Relaxed structures from a DFT study of interstitial H in amorphous Ga-Zn oxide (Ga:Zn = 1:5)

They can include metastable forms and reference structures, such as a clean host or a free molecule. Learned potentials proposed many of the starting structures, and made any amorphous part.

A periodic cell (Ga12HO78Zn60, charge -1), relaxed in r2SCAN:
151
Lattice="12.4633 0 0 0 12.4633 0 0 0 12.4633" pbc="T T T"
O 7.273 3.27 0.144
O 2.262 4.477 0.111
O 7.228 7.124 0.402
O 6.347 0.047 0.584
O 5.086 9.628 0.777
O 3.186 7.073 0.935
O 0.181 9.175 0.942
O 2.942 11.908 0.873
Zn 0.52 4.957 0.95
Zn 11.908 7.355 1.045
Zn 7.16 9.061 1.01
Zn 10.666 9.862 1.104
O 4.601 2.602 1.152
Zn 2.712 2.887 1.225
O 11.883 3.428 1.247
O 10.029 7.904 1.218
Zn 7.408 1.557 1.264
Zn 4.819 11.612 1.396
Zn 9.943 3.803 1.467
Zn 10.296 0.408 1.572
Zn 6.223 5.964 1.606
Ga 4.229 8.36 1.786
O 12.188 0.624 2.043
O 9.256 1.987 2.043
Zn 1.675 0.228 2.091
Zn 1.417 9.544 2.262
O 0.434 6.338 2.419
Zn 2.368 6.421 2.622
O 10.405 11.099 2.575
O 1.955 2.054 2.799
Zn 0 2.426 2.84
O 5.534 7.53 2.777
O 7.806 9.352 2.844
Zn 5.385 3.03 2.901
O 10.036 5.097 2.9
Zn 9.589 6.985 2.981
O 2.853 8.559 3.006
O 6.876 1.674 3.144
O 6.132 4.785 3.078
O 1.321 11.112 3.304
O 4.692 11.431 3.359
Zn 11.993 11.846 3.603
Zn 9.478 9.797 3.722
O 3.053 5.084 3.778
Ga 6.923 8.115 3.862
Zn 5.573 0.586 3.994
Zn 8.637 1.971 3.968
O 10.755 8.151 4.143
O 8.042 6.737 4.168
Zn 12.226 6.839 4.237
O 11.36 2.744 4.337
Zn 2.923 11.253 4.34
Ga 10.485 4.351 4.527
Zn 4.788 5.398 4.493
Zn 2.709 2.051 4.593
O 4.621 2.252 4.558
Zn 7.469 4.956 4.596
Zn 3.171 8.033 4.903
Zn 5.472 10.501 5.009
O 8.819 3.669 5.096
O 1.511 7.006 5.139
Zn 1.826 5.009 5.326
O 11.982 0.011 5.433
O 6.701 9.056 5.512
O 3.659 9.833 5.483
O 2.591 0.261 5.587
O 11.465 5.513 5.563
O 4.67 7.023 5.61
O 9.625 10.235 5.63
O 8.883 0.918 5.691
O 1.571 3.159 5.709
O 5.972 4.434 5.846
Zn 10.193 12.038 5.774
O 5.815 12.262 5.783
Zn 12.164 2.226 6.01
Zn 10.584 8.399 6.079
Zn 5.542 2.618 6.315
Ga 5.863 7.853 6.711
Zn 0.994 12.26 6.713
Zn 4.144 0.235 6.764
Zn 7.405 0.211 6.818
Zn 9.01 2.661 6.844
Zn 8.3 9.623 6.934
Zn 1.17 7.209 7.037
O 12.045 8.282 7.33
Zn 3.273 9.821 7.347
O 10.828 3.164 7.374
O 7.18 2.088 7.523
Zn 2.184 2.536 7.47
Zn 11.707 4.971 7.48
Zn 5.739 5.213 7.532
O 1.347 5.305 7.494
O 6.97 6.669 7.542
O 4.11 2.035 7.555
O 0.592 1.473 7.668
O 9.323 8.162 7.667
O 7.411 11.02 7.869
O 1.589 10.94 7.968
O 2.437 8.239 8.127
O 5.229 8.853 8.133
O 4.293 11.374 8.161
Zn 0.721 9.371 8.517
O 4.286 5.686 8.555
Ga 5.853 10.55 8.692
Ga 2.606 5.088 8.822
Zn 11.685 2.148 8.893
Zn 8.206 6.959 8.951
Zn 10.824 7.775 8.95
Zn 3.952 7.56 9.138
O 11.449 5.879 9.208
O 2.463 3.329 9.348
O 10.662 0.55 9.411
Zn 4.007 2.027 9.529
Zn 6.994 2.049 9.46
Zn 2.749 11.364 9.5
O 8.797 2.86 10.053
O 12.435 8.583 10.088
O 7.473 5.508 10.219
O 3.322 0.482 10.392
O 5.499 2.778 10.438
O 2.296 6.079 10.382
Zn 0.506 6.765 10.4
O 9.298 7.721 10.441
O 7.738 0.402 10.461
O 5.87 10.578 10.515
Ga 9.393 1.185 10.581
O 12.063 3.148 10.592
H 3.08 9.974 10.59
Zn 11.549 12.054 10.819
Zn 11.11 4.84 10.861
Zn 1.522 3.388 11.027
O 4.583 7.522 10.973
Zn 9.319 9.465 11.106
O 0.936 11.557 11.075
Ga 8.188 4.135 11.224
Zn 6.205 6.522 11.218
Zn 4.485 9.464 11.346
Zn 0.294 9.764 11.564
Ga 6.986 11.613 11.584
O 10.834 10.439 11.685
Ga 2.253 0.204 11.818
Ga 3.401 5.992 11.934
O 12.172 6.11 12.039
O 10.456 0.889 12.1
Ga 5.464 3.341 12.185
O 9.603 4.873 12.181
O 1.524 1.827 12.31
Zn 12 2.063 12.339
O 5.086 5.183 12.31
Zn 9.12 6.835 12.258
O 8.056 10.264 12.26

A periodic cell (Ga12HO78Zn60, charge -1), relaxed in HSE06:
151
Lattice="12.4633 0 0 0 12.4633 0 0 0 12.4633" pbc="T T T"
O 7.269 3.274 0.138
O 2.257 4.471 0.109
O 7.23 7.115 0.407
O 6.346 0.041 0.581
O 5.071 9.623 0.778
Zn 0.514 4.954 0.943
O 3.199 7.056 0.937
O 0.196 9.164 0.938
O 2.939 11.926 0.861
Zn 11.916 7.349 1.042
Zn 7.157 9.057 1.018
O 4.607 2.614 1.148
Zn 10.688 9.845 1.109
Zn 2.716 2.873 1.209
O 11.877 3.426 1.245
O 10.038 7.894 1.222
Zn 7.4 1.557 1.265
Zn 4.811 11.608 1.394
Zn 9.94 3.801 1.472
Zn 10.307 0.406 1.572
Zn 6.221 5.964 1.619
Ga 4.232 8.347 1.781
O 9.252 1.974 2.042
Zn 1.672 0.233 2.084
O 12.189 0.62 2.053
Zn 1.428 9.544 2.261
O 0.437 6.329 2.416
Zn 2.366 6.417 2.627
O 10.415 11.089 2.573
O 1.958 2.057 2.794
Zn 0 2.423 2.833
O 5.548 7.544 2.766
O 7.814 9.343 2.849
Zn 5.391 3.033 2.901
O 10.033 5.093 2.905
Zn 9.59 6.982 2.993
O 2.857 8.544 2.994
O 6.872 1.673 3.143
O 6.129 4.788 3.092
O 1.335 11.111 3.292
O 4.695 11.442 3.358
Zn 12.006 11.832 3.602
Zn 9.481 9.803 3.727
O 3.055 5.096 3.799
Ga 6.927 8.116 3.865
Zn 5.57 0.594 4.005
Zn 8.63 1.966 3.967
O 8.036 6.738 4.173
Zn 12.227 6.839 4.237
O 10.756 8.149 4.15
O 11.373 2.751 4.338
Zn 2.928 11.258 4.34
Ga 10.487 4.346 4.524
Zn 4.79 5.393 4.513
Zn 2.71 2.057 4.59
O 4.623 2.258 4.559
Zn 7.467 4.957 4.611
Zn 3.176 8.034 4.895
Zn 5.466 10.508 5.011
O 8.823 3.667 5.089
O 1.51 7.017 5.137
Zn 1.825 5.016 5.336
O 11.977 12.453 5.43
O 6.698 9.061 5.505
O 3.656 9.834 5.479
O 2.591 0.263 5.583
O 11.467 5.505 5.556
O 4.685 7.036 5.598
O 9.622 10.24 5.636
O 8.882 0.913 5.694
O 1.58 3.162 5.716
Zn 10.195 12.039 5.795
O 5.814 12.266 5.786
O 5.974 4.44 5.872
Zn 12.173 2.243 6.013
Zn 10.586 8.42 6.086
Zn 5.535 2.625 6.321
Ga 5.864 7.863 6.704
Zn 0.991 12.263 6.708
Zn 4.14 0.235 6.763
Zn 7.399 0.215 6.823
Zn 9.008 2.658 6.833
Zn 8.303 9.631 6.942
Zn 1.173 7.215 7.032
O 12.048 8.287 7.327
Zn 3.266 9.825 7.341
O 10.825 3.166 7.377
O 7.181 2.087 7.531
Zn 2.182 2.534 7.474
Zn 11.7 4.975 7.478
O 1.346 5.312 7.496
O 6.974 6.694 7.545
O 4.107 2.03 7.555
Zn 5.769 5.229 7.561
O 0.589 1.473 7.665
O 9.329 8.175 7.68
O 7.403 11.021 7.875
O 1.585 10.941 7.964
O 2.438 8.243 8.123
O 5.232 8.856 8.124
O 4.291 11.368 8.155
O 4.274 5.694 8.53
Zn 0.728 9.366 8.511
Ga 5.845 10.549 8.689
Ga 2.604 5.096 8.819
Zn 11.675 2.135 8.887
Zn 8.216 6.961 8.955
Zn 10.833 7.781 8.953
Zn 3.958 7.561 9.127
O 11.444 5.883 9.206
O 2.467 3.341 9.342
O 10.655 0.542 9.416
Zn 4.005 2.035 9.528
Zn 7.004 2.04 9.47
Zn 2.748 11.373 9.489
O 8.797 2.852 10.071
O 12.442 8.586 10.087
O 7.466 5.504 10.217
O 3.304 0.492 10.381
O 5.501 2.768 10.44
O 2.293 6.069 10.385
Zn 0.503 6.766 10.401
O 9.296 7.726 10.448
O 7.747 0.397 10.472
O 5.855 10.592 10.508
Ga 9.396 1.18 10.588
O 12.063 3.148 10.585
H 3.061 9.966 10.587
Zn 11.537 12.04 10.824
Zn 11.109 4.84 10.857
Zn 1.521 3.387 11.018
O 4.58 7.519 10.966
Zn 9.31 9.473 11.104
O 0.929 11.559 11.077
Ga 8.184 4.138 11.223
Zn 6.2 6.516 11.235
Zn 4.489 9.458 11.344
Zn 0.298 9.765 11.563
Ga 6.975 11.611 11.582
O 10.832 10.427 11.691
Ga 2.246 0.203 11.807
Ga 3.395 5.984 11.933
O 12.17 6.106 12.035
O 10.465 0.885 12.097
Ga 5.465 3.343 12.179
O 9.598 4.87 12.175
O 8.029 10.251 12.243
O 1.522 1.824 12.301
Zn 11.999 2.075 12.33
O 5.077 5.177 12.301
Zn 9.121 6.834 12.26

A periodic cell (Ga12HO78Zn60, charge -1), relaxed in r2SCAN:
151
Lattice="12.4633 0 0 0 12.4633 0 0 0 12.4633" pbc="T T T"
O 7.307 3.249 0.128
O 2.288 4.453 0.094
O 7.275 7.091 0.425
O 6.369 0.007 0.586
O 5.134 9.585 0.842
O 2.982 11.899 0.843
Zn 0.549 4.944 0.925
O 0.273 9.17 0.908
O 3.245 6.983 1.023
Zn 11.972 7.353 1.013
Zn 7.184 9.047 0.996
O 4.633 2.582 1.148
Zn 10.797 9.852 1.101
Zn 7.415 1.527 1.249
Zn 2.743 2.858 1.192
O 11.888 3.416 1.162
O 10.091 7.903 1.21
Zn 9.95 3.78 1.419
Zn 4.856 11.56 1.413
Zn 10.296 0.39 1.533
Zn 6.249 5.956 1.633
Ga 4.26 8.318 1.834
Zn 1.707 0.229 2.047
O 12.21 0.61 1.955
O 9.261 1.964 2.009
Zn 1.466 9.538 2.266
O 0.453 6.314 2.411
O 10.435 11.084 2.57
Zn 0.012 2.425 2.742
Zn 2.381 6.363 2.694
O 1.957 2.057 2.779
O 10.007 5.106 2.837
O 5.557 7.496 2.836
O 7.845 9.315 2.838
Zn 5.407 3.032 2.896
Zn 9.587 7.002 2.952
O 2.879 8.559 3.038
O 6.895 1.677 3.139
O 6.127 4.787 3.112
O 1.323 11.128 3.294
O 4.706 11.427 3.37
Zn 12.003 11.883 3.544
Zn 9.503 9.78 3.72
Zn 8.668 1.981 3.944
O 3.019 5.014 3.886
Ga 6.948 8.114 3.893
Zn 5.584 0.593 3.983
O 11.277 2.732 4.165
O 8.078 6.739 4.196
Zn 12.241 6.854 4.23
O 10.756 8.133 4.168
Zn 2.943 11.229 4.322
Ga 10.482 4.366 4.448
O 4.624 2.266 4.549
Zn 4.779 5.397 4.535
Zn 2.714 2.083 4.573
Zn 7.478 4.966 4.623
Zn 3.17 8.053 4.945
O 8.853 3.68 5.113
O 1.51 7.019 5.132
Zn 5.456 10.51 5.06
O 11.926 0.161 5.37
Zn 1.756 4.962 5.387
O 2.602 0.28 5.523
O 11.565 5.407 5.515
O 6.693 9.064 5.53
O 3.642 9.848 5.53
O 4.655 7.023 5.647
O 9.609 10.229 5.646
O 8.881 0.912 5.678
Zn 10.168 12.016 5.748
Zn 12.087 2.216 5.831
O 1.451 3.039 5.754
O 5.825 12.289 5.771
O 5.998 4.447 5.874
Zn 10.554 8.392 6.104
Zn 5.572 2.626 6.302
Zn 0.973 12.265 6.511
Zn 4.144 0.256 6.74
Ga 5.827 7.888 6.747
Zn 7.396 0.204 6.842
Zn 9.065 2.617 6.825
Zn 1.207 7.216 7.032
Zn 8.264 9.656 6.994
O 10.984 3.005 7.318
O 12.025 8.195 7.332
Zn 3.197 9.889 7.418
O 4.127 2.068 7.521
O 7.217 2.09 7.516
Zn 2.176 2.514 7.489
Zn 11.77 4.907 7.458
O 1.408 5.284 7.451
Zn 5.771 5.237 7.558
O 6.969 6.718 7.556
O 9.316 8.202 7.697
O 1.412 10.883 7.771
O 7.308 11.026 7.912
O 0.907 1.148 8.038
O 4.175 11.425 8.139
O 2.42 8.251 8.17
O 5.192 8.876 8.172
Zn 0.676 9.335 8.518
O 4.316 5.721 8.573
Ga 5.705 10.611 8.734
Ga 2.646 5.106 8.822
Zn 11.795 2.013 8.882
Zn 8.195 6.984 8.973
Zn 10.829 7.715 8.958
Zn 1.963 12.179 9.092
O 11.481 5.811 9.172
Zn 3.953 7.591 9.185
O 2.49 3.351 9.33
O 10.648 0.494 9.377
Zn 7.006 2.032 9.446
Zn 4.053 2.063 9.497
O 8.812 2.835 10.025
O 12.43 8.568 10.102
O 7.469 5.493 10.205
O 3.247 0.519 10.254
O 7.718 0.373 10.448
O 5.528 2.769 10.441
O 2.313 6.074 10.389
Zn 0.53 6.764 10.397
O 9.336 7.681 10.45
Ga 9.384 1.15 10.547
O 12.108 3.087 10.555
O 5.663 10.612 10.571
Zn 11.154 4.783 10.838
Zn 11.497 11.981 10.817
O 0.948 11.63 10.922
Zn 1.562 3.351 11.016
O 4.59 7.498 11.021
Zn 9.4 9.432 11.124
Ga 8.203 4.12 11.195
Zn 6.228 6.518 11.241
H 2.68 9.595 11.329
Zn 4.308 9.453 11.459
Zn 0.589 9.753 11.521
Ga 6.933 11.57 11.55
O 10.933 10.373 11.693
Ga 2.335 0.161 11.764
Ga 3.435 5.995 11.947
O 12.186 6.086 12.017
O 10.456 0.857 12.063
O 9.631 4.847 12.139
Ga 5.497 3.337 12.188
O 8.022 10.207 12.157
O 1.573 1.778 12.297
Zn 12.039 2.002 12.297
O 5.119 5.167 12.325
Zn 9.168 6.808 12.268

A periodic cell (Ga12HO78Zn60, charge -1), relaxed in HSE06:
151
Lattice="12.4633 0 0 0 12.4633 0 0 0 12.4633" pbc="T T T"
O 7.3 3.251 0.118
O 2.283 4.45 0.091
O 7.273 7.085 0.428
O 6.368 0.002 0.584
O 5.125 9.58 0.845
O 2.979 11.912 0.834
Zn 0.544 4.945 0.916
O 0.277 9.166 0.911
O 3.26 6.97 1.023
Zn 11.974 7.351 1.013
Zn 7.181 9.044 1.008
O 4.637 2.595 1.143
Zn 10.801 9.838 1.105
Zn 7.405 1.53 1.25
Zn 2.747 2.85 1.179
O 11.885 3.417 1.161
O 10.094 7.894 1.213
Zn 9.951 3.782 1.426
Zn 4.851 11.555 1.411
Zn 10.305 0.394 1.537
Zn 6.243 5.958 1.642
Ga 4.262 8.308 1.83
Zn 1.703 0.236 2.04
O 12.21 0.61 1.965
O 9.257 1.956 2.01
Zn 1.474 9.541 2.265
O 0.455 6.309 2.407
O 10.445 11.079 2.571
Zn 0.013 2.425 2.736
Zn 2.379 6.365 2.696
O 1.96 2.06 2.773
O 10.003 5.103 2.845
O 5.572 7.511 2.825
O 7.856 9.305 2.846
Zn 5.41 3.035 2.895
Zn 9.587 7 2.965
O 2.88 8.545 3.027
O 6.89 1.678 3.137
O 6.123 4.79 3.123
O 1.337 11.13 3.286
O 4.711 11.434 3.369
Zn 12.016 11.875 3.542
Zn 9.51 9.786 3.727
Zn 8.657 1.978 3.944
O 3.02 5.024 3.897
Ga 6.952 8.114 3.897
Zn 5.583 0.597 3.991
O 11.292 2.743 4.168
O 8.072 6.739 4.203
Zn 12.244 6.85 4.23
O 10.76 8.131 4.172
Zn 2.952 11.233 4.321
Ga 10.482 4.363 4.448
O 4.624 2.268 4.548
Zn 2.713 2.082 4.569
Zn 7.474 4.967 4.634
Zn 4.778 5.39 4.552
Zn 3.177 8.057 4.941
O 8.854 3.679 5.106
O 1.512 7.026 5.129
Zn 5.453 10.515 5.067
O 11.929 0.155 5.369
Zn 1.756 4.963 5.391
O 2.607 0.279 5.522
O 11.559 5.407 5.511
O 6.694 9.068 5.526
O 3.641 9.851 5.53
O 4.674 7.038 5.631
O 8.881 0.908 5.682
O 9.62 10.237 5.653
Zn 12.092 2.223 5.833
O 1.458 3.039 5.758
Zn 10.176 12.024 5.769
O 5.829 12.292 5.772
O 5.995 4.448 5.894
Zn 10.561 8.404 6.109
Zn 5.563 2.628 6.305
Zn 0.979 12.265 6.505
Zn 4.146 0.251 6.744
Ga 5.836 7.892 6.74
Zn 7.392 0.206 6.847
Zn 9.056 2.618 6.815
Zn 1.214 7.216 7.026
Zn 8.277 9.661 6.997
O 10.977 3.009 7.317
O 12.033 8.194 7.327
Zn 3.196 9.905 7.42
O 4.123 2.061 7.521
O 7.216 2.087 7.525
Zn 2.176 2.507 7.49
Zn 11.764 4.911 7.456
O 1.405 5.286 7.455
Zn 5.797 5.247 7.579
O 6.978 6.729 7.553
O 9.325 8.208 7.705
O 1.409 10.889 7.773
O 7.318 11.024 7.917
O 0.888 1.156 8.027
O 4.2 11.416 8.131
O 2.427 8.256 8.157
O 5.21 8.869 8.169
O 4.301 5.722 8.542
Zn 0.687 9.326 8.504
Ga 5.716 10.601 8.732
Ga 2.642 5.106 8.82
Zn 11.773 2.012 8.88
Zn 8.207 6.98 8.972
Zn 10.839 7.722 8.96
Zn 1.898 12.194 9.105
O 11.475 5.815 9.171
Zn 3.963 7.585 9.166
O 2.492 3.355 9.325
O 10.64 0.489 9.386
Zn 7.013 2.023 9.458
Zn 4.044 2.054 9.495
O 8.81 2.83 10.042
O 12.44 8.572 10.095
O 3.22 0.514 10.239
O 7.463 5.491 10.206
O 5.521 2.752 10.44
O 2.31 6.063 10.388
Zn 0.528 6.764 10.397
O 7.727 0.368 10.461
O 9.333 7.686 10.453
Ga 9.385 1.149 10.556
O 12.106 3.09 10.551
O 5.669 10.614 10.564
Zn 11.153 4.787 10.836
Zn 11.477 11.969 10.83
O 0.931 11.635 10.929
Zn 1.561 3.351 11.009
O 4.583 7.493 11.01
Zn 9.38 9.438 11.122
Ga 8.199 4.124 11.195
Zn 6.224 6.513 11.256
H 2.679 9.606 11.327
Zn 4.321 9.445 11.456
Zn 0.579 9.751 11.523
Ga 6.927 11.568 11.552
O 10.92 10.361 11.697
Ga 2.33 0.156 11.756
Ga 3.431 5.992 11.942
O 12.184 6.088 12.014
O 10.463 0.858 12.063
O 9.624 4.845 12.134
Ga 5.494 3.337 12.178
O 8.004 10.201 12.157
O 1.574 1.774 12.288
Zn 12.04 2.014 12.291
O 5.109 5.16 12.312
Zn 9.165 6.807 12.268
